Relaxed structures from a DFT study of Zr(NEt2)4 adsorbed on bare Cu(111)

They can include metastable forms and reference structures, such as a clean host or a free molecule. Learned potentials proposed many of the starting structures, and made any amorphous part.

A slab (C16Cu108H40N4Zr), relaxed in r2SCAN+rVV10 with the first 54 atoms held:
169
Lattice="13.0813 0 0 -6.5407 11.3288 0 0 0 30" pbc="T T F"
Cu 2.907 0 5
Cu 7.267 0 5
Cu 11.628 0 5
Cu 0.727 1.259 5
Cu 5.087 1.259 5
Cu 9.448 1.259 5
Cu -1.454 2.518 5
Cu 2.907 2.518 5
Cu 7.267 2.518 5
Cu 0.727 3.776 5
Cu 5.087 3.776 5
Cu 9.448 3.776 5
Cu -1.454 5.035 5
Cu 2.907 5.035 5
Cu 7.267 5.035 5
Cu -3.634 6.294 5
Cu 0.727 6.294 5
Cu 5.087 6.294 5
Cu -1.454 7.553 5
Cu 2.907 7.553 5
Cu 7.267 7.553 5
Cu -3.634 8.811 5
Cu 0.727 8.811 5
Cu 5.087 8.811 5
Cu -5.814 10.07 5
Cu -1.454 10.07 5
Cu 2.907 10.07 5
Cu 1.454 0 7.056
Cu 5.814 0 7.056
Cu 10.174 0 7.056
Cu -0.727 1.259 7.056
Cu 3.634 1.259 7.056
Cu 7.994 1.259 7.056
Cu 1.454 2.518 7.056
Cu 5.814 2.518 7.056
Cu 10.174 2.518 7.056
Cu -0.727 3.776 7.056
Cu 3.634 3.776 7.056
Cu 7.994 3.776 7.056
Cu -2.907 5.035 7.056
Cu 1.454 5.035 7.056
Cu 5.814 5.035 7.056
Cu -0.727 6.294 7.056
Cu 3.634 6.294 7.056
Cu 7.994 6.294 7.056
Cu -2.907 7.553 7.056
Cu 1.454 7.553 7.056
Cu 5.814 7.553 7.056
Cu -5.087 8.811 7.056
Cu -0.727 8.811 7.056
Cu 3.634 8.811 7.056
Cu -2.907 10.07 7.056
Cu 1.454 10.07 7.056
Cu 5.814 10.07 7.056
Cu 2.173 1.246 9.101
Cu 6.531 1.244 9.097
Cu 10.893 1.244 9.098
Cu -0.006 2.504 9.098
Cu 4.354 2.506 9.1
Cu 8.712 2.503 9.101
Cu 2.169 3.762 9.103
Cu 6.536 3.763 9.098
Cu 10.89 3.764 9.108
Cu -0.007 5.023 9.1
Cu 4.355 5.022 9.098
Cu 8.713 5.022 9.106
Cu -2.19 6.274 9.104
Cu 2.169 6.282 9.102
Cu 6.535 6.282 9.098
Cu -0.003 7.538 9.105
Cu 4.356 7.539 9.099
Cu 8.714 7.539 9.104
Cu -2.189 8.799 9.096
Cu 2.174 8.797 9.1
Cu 6.534 8.797 9.098
Cu -4.37 10.059 9.098
Cu -0.01 10.057 9.098
Cu 4.353 10.055 9.096
Cu -2.189 11.32 9.094
Cu 2.17 11.313 9.095
Cu 6.532 11.313 9.098
Cu 0.714 1.233 11.133
Cu 5.074 1.238 11.144
Cu 9.433 1.229 11.129
Cu 2.901 2.496 11.135
Cu 7.247 2.494 11.137
Cu 11.62 2.488 11.128
Cu 0.702 3.753 11.147
Cu 5.08 3.757 11.138
Cu 9.427 3.752 11.141
Cu 2.902 5.02 11.122
Cu 7.247 5.017 11.138
Cu 5.079 6.274 11.141
Cu 9.433 6.279 11.148
Cu -1.471 7.536 11.112
Cu 2.901 7.533 11.132
Cu 7.252 7.535 11.142
Cu -3.648 8.799 11.139
Cu 0.723 8.804 11.129
Cu 5.078 8.793 11.139
Cu 7.256 10.046 11.139
Cu -1.472 10.06 11.127
Cu 2.9 10.054 11.136
Cu -3.643 11.307 11.138
Cu 0.714 11.314 11.14
Cu 5.075 11.302 11.135
Cu -1.449 5.01 11.153
Cu 0.718 6.259 11.16
H 9.516 3.692 13.166
H -3.196 6.242 13.218
H 2.553 3.089 13.316
H 0.687 8.607 13.303
H -0.91 7.905 13.422
H 0.385 1.162 13.634
H 2.442 4.779 13.739
H 3.121 7 13.652
H 11.503 2.261 13.845
C -0.026 8.149 14.03
H 2.078 0.991 14.1
H 9.942 1.498 14.143
C 9.897 3.65 14.231
C 2.415 3.775 14.184
H 2.746 8.642 14.178
C -3.001 6.049 14.311
C 10.588 2.325 14.445
C 1.062 1.083 14.493
N -2.335 4.778 14.474
C 2.926 7.623 14.532
H -0.854 10.072 14.524
H 4.526 3.847 14.569
H 7.968 5.628 14.598
H -2.31 6.856 14.603
N 0.512 6.923 14.558
N 1.106 3.58 14.772
H 8.981 3.694 14.835
H 0.826 0.156 15.021
Zr -0.316 5.064 14.997
C 8.755 6.241 15.041
H 8.441 7.283 14.952
C -0.408 9.22 15.045
C 3.61 3.6 15.112
H 3.831 7.639 15.143
C 1.746 7.081 15.328
C 0.914 2.286 15.415
H 10.847 2.191 15.498
H 3.705 2.572 15.466
H 0.459 9.585 15.598
H 2.022 6.098 15.736
H -1.134 8.833 15.765
H -0.085 2.278 15.865
H 3.536 4.257 15.983
H 8.84 5.986 16.1
H 1.576 7.716 16.211
H 1.612 2.172 16.259
H -2.075 6.309 16.854
N -0.386 5.121 17.059
H 1.356 4.069 17.428
C -1.45 5.911 17.662
H -0.279 7.711 17.947
C 0.571 4.567 18.003
H -2.125 5.28 18.262
H -0.544 2.766 18.454
C -0.971 7.085 18.514
H 1.074 5.367 18.568
H -1.819 7.699 18.823
C -0.034 3.571 18.988
H -0.462 6.749 19.419
H 0.745 3.13 19.614
H -0.76 4.046 19.651

A slab (C16Cu108H40N4Zr), relaxed in r2SCAN+rVV10 with the first 54 atoms held:
169
Lattice="13.0813 0 0 -6.5407 11.3288 0 0 0 30" pbc="T T F"
Cu 2.907 0 5
Cu 7.267 0 5
Cu 11.628 0 5
Cu 0.727 1.259 5
Cu 5.087 1.259 5
Cu 9.448 1.259 5
Cu -1.454 2.518 5
Cu 2.907 2.518 5
Cu 7.267 2.518 5
Cu 0.727 3.776 5
Cu 5.087 3.776 5
Cu 9.448 3.776 5
Cu -1.454 5.035 5
Cu 2.907 5.035 5
Cu 7.267 5.035 5
Cu -3.634 6.294 5
Cu 0.727 6.294 5
Cu 5.087 6.294 5
Cu -1.454 7.553 5
Cu 2.907 7.553 5
Cu 7.267 7.553 5
Cu -3.634 8.811 5
Cu 0.727 8.811 5
Cu 5.087 8.811 5
Cu -5.814 10.07 5
Cu -1.454 10.07 5
Cu 2.907 10.07 5
Cu 1.454 0 7.056
Cu 5.814 0 7.056
Cu 10.174 0 7.056
Cu -0.727 1.259 7.056
Cu 3.634 1.259 7.056
Cu 7.994 1.259 7.056
Cu 1.454 2.518 7.056
Cu 5.814 2.518 7.056
Cu 10.174 2.518 7.056
Cu -0.727 3.776 7.056
Cu 3.634 3.776 7.056
Cu 7.994 3.776 7.056
Cu -2.907 5.035 7.056
Cu 1.454 5.035 7.056
Cu 5.814 5.035 7.056
Cu -0.727 6.294 7.056
Cu 3.634 6.294 7.056
Cu 7.994 6.294 7.056
Cu -2.907 7.553 7.056
Cu 1.454 7.553 7.056
Cu 5.814 7.553 7.056
Cu -5.087 8.811 7.056
Cu -0.727 8.811 7.056
Cu 3.634 8.811 7.056
Cu -2.907 10.07 7.056
Cu 1.454 10.07 7.056
Cu 5.814 10.07 7.056
Cu 2.174 1.246 9.098
Cu 6.533 1.244 9.096
Cu 10.896 1.255 9.094
Cu -0.006 2.505 9.091
Cu 4.351 2.505 9.099
Cu 8.714 2.507 9.087
Cu -2.175 3.788 9.146
Cu 2.167 3.764 9.098
Cu 6.536 3.763 9.093
Cu 4.356 5.022 9.094
Cu 8.714 5.022 9.096
Cu -2.175 6.251 9.149
Cu 2.171 6.279 9.086
Cu 6.535 6.284 9.095
Cu -0.01 7.539 9.092
Cu 4.353 7.537 9.094
Cu 8.717 7.537 9.096
Cu -2.189 8.795 9.092
Cu 2.171 8.797 9.087
Cu 6.534 8.797 9.099
Cu -4.369 10.058 9.093
Cu -0.009 10.058 9.095
Cu 4.35 10.053 9.093
Cu -2.187 11.317 9.093
Cu 2.171 11.311 9.093
Cu 6.535 11.318 9.103
Cu -0.036 5.015 9.152
Cu 5.077 1.237 11.137
Cu 9.425 1.24 11.104
Cu 0.723 1.252 11.139
Cu -1.442 2.507 11.126
Cu 2.901 2.494 11.14
Cu 7.247 2.494 11.133
Cu 5.083 3.757 11.129
Cu 9.424 3.751 11.114
Cu 2.905 5.021 11.107
Cu 7.247 5.018 11.131
Cu 0.727 6.284 11.105
Cu 5.083 6.279 11.133
Cu 9.424 6.275 11.126
Cu -1.465 7.54 11.11
Cu 2.901 7.546 11.125
Cu 7.256 7.535 11.146
Cu -3.651 8.796 11.128
Cu 0.721 8.798 11.126
Cu 5.077 8.785 11.136
Cu 2.886 10.046 11.132
Cu 7.258 10.049 11.136
Cu -1.464 10.061 11.127
Cu -3.643 11.307 11.131
Cu 0.715 11.309 11.142
Cu 5.068 11.294 11.104
Cu 0.723 3.743 11.153
Cu -1.458 4.995 11.572
H 11.35 0.329 12.997
H -1.728 7.864 13.248
H 9.363 3.542 13.281
H 2.115 5.582 13.258
H 0.273 6.27 13.495
H 3.588 4.704 13.559
N -1.472 5.102 13.66
H -6.106 10.903 13.697
H 3.517 1.83 13.802
H -3.361 6.051 13.771
H 10.594 1.601 13.922
C 11.339 0.804 14.02
H 1.556 0.86 14.044
C 2.668 5.062 14.053
C -0.61 6.218 14.142
C -1.232 7.605 14.196
N -0.452 1.384 14.277
C 9.435 3.993 14.282
C -2.807 5.248 14.278
C 0.624 0.406 14.399
Zr -0.117 3.444 14.356
H -0.449 8.347 14.361
H 4.606 3.03 14.488
N 1.877 3.933 14.499
H 8.414 4.223 14.595
H 3.649 6.875 14.649
H 3.254 10.788 14.642
C 3.805 2.329 14.733
H 4.871 10.136 14.869
C 4.272 11.043 14.95
H 9.831 3.239 14.963
H -1.976 7.7 14.986
C 3.049 6.088 15.114
H -0.258 5.989 15.164
H -2.668 5.567 15.321
H 4.219 1.578 15.41
C 2.611 3.024 15.377
H 2.163 6.553 15.553
H 1.91 2.267 15.746
H -4.768 10.58 15.816
C -5.686 11.172 15.804
H 3.642 5.649 15.919
H 10.797 0.031 15.994
H 6.576 10.536 16.134
H 11.029 2.193 16.278
H 2.945 3.559 16.278
N -0.577 3.65 16.375
H 0.956 0.65 16.534
H 0.935 5.022 16.735
C -1.568 2.81 17.036
H 9.923 4.283 17.164
C 0.146 4.519 17.299
H -1.078 2.095 17.716
H -0.511 5.316 17.682
C 10.441 3.572 17.81
H 1.4 2.964 18.149
H 9.702 2.875 18.212
C 0.784 3.8 18.487
H -2.22 4.127 18.65
H 1.423 4.494 19.038
H 0.041 3.412 19.185

A slab (C16Cu108H40N4Zr), relaxed in r2SCAN+rVV10 with the first 54 atoms held:
169
Lattice="13.0813 0 0 -6.5407 11.3288 0 0 0 30" pbc="T T F"
Cu 2.907 0 5
Cu 7.267 0 5
Cu 11.628 0 5
Cu 0.727 1.259 5
Cu 5.087 1.259 5
Cu 9.448 1.259 5
Cu -1.454 2.518 5
Cu 2.907 2.518 5
Cu 7.267 2.518 5
Cu 0.727 3.776 5
Cu 5.087 3.776 5
Cu 9.448 3.776 5
Cu -1.454 5.035 5
Cu 2.907 5.035 5
Cu 7.267 5.035 5
Cu -3.634 6.294 5
Cu 0.727 6.294 5
Cu 5.087 6.294 5
Cu -1.454 7.553 5
Cu 2.907 7.553 5
Cu 7.267 7.553 5
Cu -3.634 8.811 5
Cu 0.727 8.811 5
Cu 5.087 8.811 5
Cu -5.814 10.07 5
Cu -1.454 10.07 5
Cu 2.907 10.07 5
Cu 1.454 0 7.056
Cu 5.814 0 7.056
Cu 10.174 0 7.056
Cu -0.727 1.259 7.056
Cu 3.634 1.259 7.056
Cu 7.994 1.259 7.056
Cu 1.454 2.518 7.056
Cu 5.814 2.518 7.056
Cu 10.174 2.518 7.056
Cu -0.727 3.776 7.056
Cu 3.634 3.776 7.056
Cu 7.994 3.776 7.056
Cu -2.907 5.035 7.056
Cu 1.454 5.035 7.056
Cu 5.814 5.035 7.056
Cu -0.727 6.294 7.056
Cu 3.634 6.294 7.056
Cu 7.994 6.294 7.056
Cu -2.907 7.553 7.056
Cu 1.454 7.553 7.056
Cu 5.814 7.553 7.056
Cu -5.087 8.811 7.056
Cu -0.727 8.811 7.056
Cu 3.634 8.811 7.056
Cu -2.907 10.07 7.056
Cu 1.454 10.07 7.056
Cu 5.814 10.07 7.056
Cu 2.174 1.244 9.095
Cu 6.533 1.249 9.094
Cu 10.891 1.25 9.09
Cu -0.01 2.505 9.091
Cu 4.351 2.505 9.096
Cu 8.712 2.505 9.099
Cu 2.169 3.76 9.094
Cu 6.532 3.765 9.093
Cu 10.889 3.764 9.098
Cu -0.009 5.02 9.096
Cu 4.35 5.021 9.092
Cu 8.714 5.024 9.098
Cu -2.188 6.279 9.098
Cu 2.178 6.29 9.112
Cu 6.534 6.28 9.094
Cu -0.01 7.537 9.088
Cu 4.356 7.549 9.122
Cu 8.714 7.54 9.097
Cu -2.186 8.798 9.092
Cu 2.18 8.796 9.119
Cu 6.516 8.797 9.126
Cu 4.347 10.047 9.133
Cu -4.363 10.056 9.094
Cu -0.008 10.059 9.088
Cu -2.184 11.318 9.095
Cu 2.181 11.303 9.121
Cu 6.535 11.316 9.088
Cu 11.621 0 11.097
Cu 5.071 1.244 11.139
Cu 0.722 1.254 11.123
Cu 9.438 1.254 11.129
Cu 2.897 2.493 11.137
Cu 7.253 2.502 11.137
Cu 11.62 2.509 11.134
Cu 0.71 3.756 11.136
Cu 5.079 3.751 11.131
Cu 9.435 3.762 11.142
Cu -1.47 5.015 11.14
Cu 2.89 4.998 11.117
Cu 7.259 5.007 11.133
Cu 0.7 6.271 11.117
Cu 5.077 6.263 11.115
Cu 9.44 6.271 11.143
Cu -1.475 7.534 11.134
Cu 7.269 7.518 11.125
Cu -3.638 8.79 11.135
Cu 0.703 8.79 11.102
Cu -1.473 10.049 11.13
Cu -5.802 10.06 11.106
Cu -3.635 11.315 11.135
Cu 0.698 11.318 11.113
Cu 2.916 7.531 11.193
Cu 2.884 10.03 11.23
Cu 5.066 8.802 11.255
H 9.727 0.84 13.149
H 0.865 6.801 13.152
H 6.861 7.497 13.237
H 6.15 10.927 13.298
H 2.487 4.904 13.362
H -5.586 9.808 13.434
H 0.502 9.98 13.47
H 7.337 0.35 13.711
H 4.948 5.118 13.654
C 6.573 10.145 13.949
N 5.641 9.036 14.01
C 9.789 0.319 14.141
H 5.466 6.977 14.135
C 1.286 7.147 14.13
H 1.186 8.244 14.068
N 2.448 10.437 14.104
C 1.014 10.687 14.141
H 10.85 0.044 14.218
N 2.693 6.809 14.206
C 6.263 7.736 14.151
C 2.886 5.377 14.291
Zr 3.592 8.683 14.383
C 4.304 4.898 14.511
H 4.299 3.812 14.627
H 1.148 0.289 15.039
H 8.452 1.77 15.047
H 10.155 2.205 15.086
H 2.257 4.973 15.096
H -0.617 7.12 15.113
C 9.457 1.371 15.193
H 0.198 5.564 15.157
C 0.357 6.641 15.229
H 8.046 8.105 15.334
C -6.107 10.82 15.259
H 4.744 5.336 15.412
H 7.468 6.442 15.365
C 7.147 7.486 15.364
C 0.387 10.573 15.528
H -0.696 10.708 15.463
H 6.111 11.272 15.751
H 0.589 9.588 15.955
H -5.645 10.127 15.96
H 9.53 0.981 16.209
H 0.743 6.875 16.222
H 0.79 11.318 16.215
H 6.605 7.686 16.29
H 4.229 10.54 16.38
N 3.604 8.565 16.456
H 3.009 6.609 16.744
C 3.95 9.802 17.14
C 3.317 7.459 17.355
H 3.068 10.23 17.645
H 5.987 9.281 17.675
H 4.229 7.139 17.885
H 1.328 8.132 17.919
C 5.096 9.701 18.143
C 2.235 7.752 18.394
H 5.349 10.693 18.525
H 1.981 6.841 18.939
H 4.834 9.075 18.996
H 2.559 8.494 19.125

A slab (C16Cu108H40N4Zr), relaxed in r2SCAN+rVV10 with the first 54 atoms held:
169
Lattice="13.0813 0 0 -6.5407 11.3288 0 0 0 30" pbc="T T F"
Cu 2.907 0 5
Cu 7.267 0 5
Cu 11.628 0 5
Cu 0.727 1.259 5
Cu 5.087 1.259 5
Cu 9.448 1.259 5
Cu -1.454 2.518 5
Cu 2.907 2.518 5
Cu 7.267 2.518 5
Cu 0.727 3.776 5
Cu 5.087 3.776 5
Cu 9.448 3.776 5
Cu -1.454 5.035 5
Cu 2.907 5.035 5
Cu 7.267 5.035 5
Cu -3.634 6.294 5
Cu 0.727 6.294 5
Cu 5.087 6.294 5
Cu -1.454 7.553 5
Cu 2.907 7.553 5
Cu 7.267 7.553 5
Cu -3.634 8.811 5
Cu 0.727 8.811 5
Cu 5.087 8.811 5
Cu -5.814 10.07 5
Cu -1.454 10.07 5
Cu 2.907 10.07 5
Cu 1.454 0 7.056
Cu 5.814 0 7.056
Cu 10.174 0 7.056
Cu -0.727 1.259 7.056
Cu 3.634 1.259 7.056
Cu 7.994 1.259 7.056
Cu 1.454 2.518 7.056
Cu 5.814 2.518 7.056
Cu 10.174 2.518 7.056
Cu -0.727 3.776 7.056
Cu 3.634 3.776 7.056
Cu 7.994 3.776 7.056
Cu -2.907 5.035 7.056
Cu 1.454 5.035 7.056
Cu 5.814 5.035 7.056
Cu -0.727 6.294 7.056
Cu 3.634 6.294 7.056
Cu 7.994 6.294 7.056
Cu -2.907 7.553 7.056
Cu 1.454 7.553 7.056
Cu 5.814 7.553 7.056
Cu -5.087 8.811 7.056
Cu -0.727 8.811 7.056
Cu 3.634 8.811 7.056
Cu -2.907 10.07 7.056
Cu 1.454 10.07 7.056
Cu 5.814 10.07 7.056
Cu 2.173 1.246 9.101
Cu 6.531 1.246 9.092
Cu 10.892 1.244 9.097
Cu -0.008 2.503 9.099
Cu 4.349 2.5 9.096
Cu 8.715 2.505 9.097
Cu 2.178 3.768 9.114
Cu 6.536 3.764 9.096
Cu 10.894 3.76 9.097
Cu -0.009 5.019 9.091
Cu 4.351 5.026 9.103
Cu 8.715 5.021 9.099
Cu -2.186 6.28 9.092
Cu 2.178 6.284 9.11
Cu 6.529 6.28 9.108
Cu -0.008 7.54 9.094
Cu 4.351 7.543 9.103
Cu 8.715 7.54 9.1
Cu -2.187 8.8 9.098
Cu 2.178 8.79 9.121
Cu 6.535 8.801 9.095
Cu -4.367 10.057 9.099
Cu -0.007 10.058 9.1
Cu 4.352 10.058 9.102
Cu -2.19 11.315 9.098
Cu 2.171 11.315 9.101
Cu 6.533 11.316 9.094
Cu 0.712 1.235 11.136
Cu 5.079 1.236 11.136
Cu 9.438 1.244 11.141
Cu 2.891 2.487 11.145
Cu 7.258 2.489 11.128
Cu 11.613 2.495 11.137
Cu 0.709 3.756 11.128
Cu 5.07 3.754 11.105
Cu 9.441 3.752 11.14
Cu -1.473 5.016 11.131
Cu 7.271 5.014 11.129
Cu 0.71 6.265 11.109
Cu 9.444 6.276 11.133
Cu -1.474 7.532 11.131
Cu 7.26 7.544 11.129
Cu -3.642 8.796 11.138
Cu 0.704 8.794 11.126
Cu 5.087 8.795 11.13
Cu -1.47 10.053 11.143
Cu 2.896 10.062 11.139
Cu 7.259 10.058 11.136
Cu -3.645 11.306 11.143
Cu 0.711 11.313 11.139
Cu 5.08 11.315 11.136
Cu 2.9 5.022 11.178
Cu 5.067 6.283 11.15
Cu 2.917 7.517 11.191
H 7.155 5.264 13.161
H 0.882 8.37 13.191
H 2.797 9.77 13.25
H 2.598 2.687 13.379
H 5.649 4.425 13.442
H 0.214 4.545 13.518
H 4.224 3.159 13.799
H 0.985 6.732 13.802
H 7.463 8.194 13.755
H 5.132 8.897 13.797
C 6.448 4.956 13.983
H 8.546 6.831 14.042
H 0.43 2.898 14.11
C 1.214 7.771 14.075
C 3.217 3.079 14.221
N 2.649 7.92 14.227
C 3.055 9.305 14.238
H 7.483 3.095 14.261
C 0.306 3.937 14.426
H 4.82 10.536 14.369
C 7.906 7.567 14.537
C 4.533 9.491 14.499
N 2.77 4.399 14.611
N 5.875 6.109 14.622
Zr 3.789 6.217 14.712
H 3.689 1.109 14.936
C 7.188 3.958 14.865
H -0.637 4.009 14.974
H -0.707 8.037 14.998
H 2.474 9.887 14.968
H -4.532 8.2 15.153
C 3.231 2.023 15.321
C 1.472 4.416 15.28
H 8.095 4.388 15.292
C 0.344 8.185 15.258
C 6.822 6.911 15.384
H 0.476 9.237 15.514
H 4.79 9.187 15.517
H 1.273 5.44 15.621
H 2.226 1.77 15.662
H 6.551 3.611 15.682
H 6.258 7.68 15.914
H 0.571 7.585 16.142
H 3.809 2.366 16.184
H 1.511 3.816 16.201
H 7.298 6.296 16.162
N 3.73 6.581 16.741
H 4.718 4.756 16.85
H 2.779 8.411 16.815
C 4.36 5.533 17.537
C 3.187 7.682 17.517
H 5.07 8.714 17.855
H 5.262 5.914 18.04
H 2.544 4.493 18.099
H 2.337 7.349 18.135
C 4.2 8.378 18.425
C 3.449 4.878 18.572
H 3.743 9.25 18.897
H 3.964 4.048 19.059
H 4.556 7.721 19.221
H 3.149 5.583 19.349

The free adsorbate (C16H40N4Zr), relaxed in r2SCAN+rVV10:
61
C16H40N4Zr
Zr -0.232 -0.089 -0.112
C 3.546 -1.628 -0.814
C 2.193 -1.567 -1.521
N 1.051 -1.62 -0.625
C 0.937 -2.837 0.169
C 0.89 -4.129 -0.643
H 3.622 -0.834 -0.067
H 3.696 -2.583 -0.307
H 4.361 -1.504 -1.53
H 2.126 -0.63 -2.081
H 2.142 -2.373 -2.268
H 1.754 -2.916 0.906
H 0.017 -2.763 0.766
H 0.113 -4.081 -1.407
H 1.841 -4.32 -1.143
H 0.684 -4.979 0.01
C -1.222 1.777 3.51
C -1.464 0.451 2.791
N -0.359 0.015 1.957
C 0.877 -0.268 2.676
C 0.763 -1.363 3.735
H -2.118 2.093 4.046
H -0.954 2.555 2.792
H -0.413 1.699 4.239
H -1.727 -0.317 3.534
H -2.347 0.553 2.154
H 1.283 0.641 3.147
H 1.63 -0.579 1.94
H 0.342 -2.273 3.302
H 0.126 -1.056 4.566
H 1.747 -1.598 4.144
C 3.071 2.392 -0.828
C 1.769 2.215 -0.051
N 0.69 1.613 -0.821
C 0.292 2.347 -2.012
C -0.186 3.773 -1.747
H 3.389 1.445 -1.269
H 2.964 3.12 -1.634
H 3.864 2.748 -0.167
H 1.467 3.186 0.371
H 1.964 1.571 0.815
H -0.515 1.785 -2.493
H 1.113 2.379 -2.744
H 0.617 4.406 -1.366
H -0.555 4.228 -2.668
H -0.995 3.777 -1.012
C -1.91 -2.085 -2.581
C -2.714 -0.88 -2.132
N -2.06 -0.157 -1.064
C -2.781 1.035 -0.645
C -4.143 0.777 -0.004
H -0.917 -1.793 -2.928
H -2.422 -2.61 -3.389
H -1.777 -2.782 -1.752
H -2.881 -0.203 -2.988
H -3.711 -1.22 -1.819
H -2.907 1.728 -1.495
H -2.155 1.588 0.081
H -4.554 1.699 0.412
H -4.06 0.04 0.796
H -4.857 0.4 -0.737

A slab (C16Cu108H40N4Zr), relaxed in rev-vdW-DF2 with the first 54 atoms held:
169
Lattice="13.2553 0 0 -6.6277 11.4794 0 0 0 30.399" pbc="T T F"
Cu 2.946 0 5.066
Cu 7.364 0 5.066
Cu 11.783 0 5.066
Cu 0.737 1.276 5.066
Cu 5.155 1.276 5.066
Cu 9.574 1.276 5.066
Cu -1.473 2.551 5.066
Cu 2.946 2.551 5.066
Cu 7.364 2.551 5.066
Cu 0.737 3.826 5.066
Cu 5.155 3.826 5.066
Cu 9.574 3.826 5.066
Cu -1.473 5.102 5.066
Cu 2.946 5.102 5.066
Cu 7.364 5.102 5.066
Cu -3.682 6.378 5.066
Cu 0.737 6.378 5.066
Cu 5.155 6.378 5.066
Cu -1.473 7.654 5.066
Cu 2.946 7.654 5.066
Cu 7.364 7.654 5.066
Cu -3.682 8.928 5.066
Cu 0.737 8.928 5.066
Cu 5.155 8.928 5.066
Cu -5.891 10.204 5.066
Cu -1.473 10.204 5.066
Cu 2.946 10.204 5.066
Cu 1.473 0 7.15
Cu 5.891 0 7.15
Cu 10.309 0 7.15
Cu -0.737 1.276 7.15
Cu 3.682 1.276 7.15
Cu 8.1 1.276 7.15
Cu 1.473 2.551 7.15
Cu 5.891 2.551 7.15
Cu 10.309 2.551 7.15
Cu -0.737 3.826 7.15
Cu 3.682 3.826 7.15
Cu 8.1 3.826 7.15
Cu -2.946 5.102 7.15
Cu 1.473 5.102 7.15
Cu 5.891 5.102 7.15
Cu -0.737 6.378 7.15
Cu 3.682 6.378 7.15
Cu 8.1 6.378 7.15
Cu -2.946 7.654 7.15
Cu 1.473 7.654 7.15
Cu 5.891 7.654 7.15
Cu -5.155 8.928 7.15
Cu -0.737 8.928 7.15
Cu 3.682 8.928 7.15
Cu -2.946 10.204 7.15
Cu 1.473 10.204 7.15
Cu 5.891 10.204 7.15
Cu 2.2 1.258 9.221
Cu 6.616 1.257 9.218
Cu 11.035 1.256 9.217
Cu -0.008 2.532 9.215
Cu 4.409 2.535 9.221
Cu 8.826 2.534 9.221
Cu 2.197 3.808 9.219
Cu 6.62 3.809 9.219
Cu 11.034 3.81 9.226
Cu -0.01 5.085 9.215
Cu 4.412 5.085 9.217
Cu 8.827 5.085 9.225
Cu -2.221 6.355 9.221
Cu 2.197 6.362 9.217
Cu 6.62 6.362 9.219
Cu -0.007 7.636 9.22
Cu 4.412 7.635 9.219
Cu 8.828 7.636 9.223
Cu -2.221 8.913 9.216
Cu 2.2 8.912 9.219
Cu 6.618 8.911 9.219
Cu -4.43 10.188 9.219
Cu -0.012 10.188 9.218
Cu 4.409 10.185 9.217
Cu -2.22 11.466 9.216
Cu 2.196 11.46 9.215
Cu 6.617 11.46 9.218
Cu 0.72 1.244 11.282
Cu 5.138 1.249 11.295
Cu 9.556 1.242 11.28
Cu 2.933 2.526 11.288
Cu 7.343 2.522 11.289
Cu 11.772 2.516 11.276
Cu 0.71 3.797 11.288
Cu 5.142 3.801 11.29
Cu 9.553 3.798 11.29
Cu -1.472 5.074 11.299
Cu 2.935 5.081 11.268
Cu 7.342 5.077 11.289
Cu 0.723 6.34 11.293
Cu 5.142 6.351 11.292
Cu 9.558 6.355 11.295
Cu -1.493 7.628 11.264
Cu 2.934 7.626 11.28
Cu 7.346 7.628 11.293
Cu -3.699 8.908 11.291
Cu 0.726 8.911 11.28
Cu 5.141 8.903 11.291
Cu -1.494 10.185 11.28
Cu 2.933 10.18 11.288
Cu 7.348 10.175 11.292
Cu 5.139 11.448 11.288
Cu -3.697 11.453 11.291
Cu 0.72 11.456 11.292
H 9.726 3.773 13.399
H 2.442 3.309 13.548
H -3.219 6.35 13.498
H 0.622 8.63 13.563
H -0.967 7.904 13.722
H 0.455 1.256 14.009
H 2.27 5.003 13.987
H 3.05 7.188 13.97
H 11.731 2.377 14.098
C -0.093 8.22 14.324
H 2.186 1.187 14.401
H 10.178 1.564 14.403
C 2.326 3.992 14.431
C 10.075 3.726 14.478
H 2.658 8.852 14.459
C -3.055 6.151 14.598
C 10.807 2.416 14.701
H 4.467 4.18 14.666
H -0.979 10.167 14.659
C 1.177 1.224 14.842
N -2.37 4.879 14.767
C 2.864 7.84 14.841
H 8.085 5.666 14.876
H -2.377 6.964 14.933
N 0.469 7.05 14.966
N 1.071 3.729 15.116
H 9.136 3.734 15.066
H 8.507 7.362 15.163
C 3.599 3.881 15.275
C 8.853 6.326 15.302
C -0.512 9.363 15.25
H 1.02 0.283 15.392
Zr -0.395 5.191 15.375
H 3.792 7.892 15.432
H 3.776 2.853 15.623
C 1.717 7.3 15.697
H 11.074 2.294 15.763
C 0.998 2.424 15.774
H 0.348 9.797 15.782
H -1.237 9.013 16.003
H 2.044 6.346 16.147
H 3.553 4.538 16.158
H 0.02 2.353 16.277
H 8.931 6.128 16.381
H 1.754 2.36 16.585
H 1.546 7.987 16.551
H -2.714 4.878 17.418
N -0.64 5.063 17.433
H 1.431 5.047 17.682
H -2.222 7.294 17.929
C -1.921 5.146 18.133
C 0.529 5.091 18.315
C -2.221 6.529 18.722
H 0.513 2.967 18.801
H -1.974 4.391 18.941
H 0.594 6.05 18.869
H -3.207 6.538 19.213
C 0.604 3.934 19.317
H -1.474 6.825 19.473
H 1.571 3.957 19.843
H -0.185 3.991 20.08
